Relaxed structures from a DFT study of the 180° domain wall on (10-10) in R3c LiNbO3

They can include metastable forms and reference structures, such as a clean host or a free molecule. Learned potentials proposed many of the starting structures, and made any amorphous part.

The unit cell (LiNbO3), relaxed in r2SCAN+rVV10:
{"group": "R3c", "cell": {"a": 5.065, "c": 13.923}, "sites": [["Li", "6a", 0, 0, 0.3009], ["Nb", "6a", 0, 0, 0.0173], ["O", "18b", 0.0397, 0.3452, 0.5806]]}

The unit cell (LiNbO3), relaxed in LDA:
{"group": "R3c", "cell": {"a": 5.018, "c": 13.777}, "sites": [["Li", "6a", 0, 0, 0.3009], ["Nb", "6a", 0, 0, 0.0158], ["O", "18b", 0.0396, 0.3464, 0.5811]]}

The unit cell (LiNbO3), relaxed in HSE06:
{"group": "R3c", "cell": {"a": 5.08, "c": 13.922}, "sites": [["Li", "6a", 0, 0, 0.3002], ["Nb", "6a", 0, 0, 0.0177], ["O", "18b", 0.0442, 0.3435, 0.5807]]}

The unit cell (LiNbO3), relaxed in r2SCAN:
{"group": "R3c", "cell": {"a": 5.086, "c": 13.965}, "sites": [["Li", "6a", 0, 0, 0.3006], ["Nb", "6a", 0, 0, 0.0175], ["O", "18b", 0.0416, 0.3444, 0.5806]]}

The unit cell (LiNbO3), relaxed in PBEsol:
{"group": "R3c", "cell": {"a": 5.082, "c": 13.908}, "sites": [["Li", "6a", 0, 0, 0.1997], ["Nb", "6a", 0, 0, 0.4833], ["O", "18b", 0.0115, 0.3765, 0.7523]]}
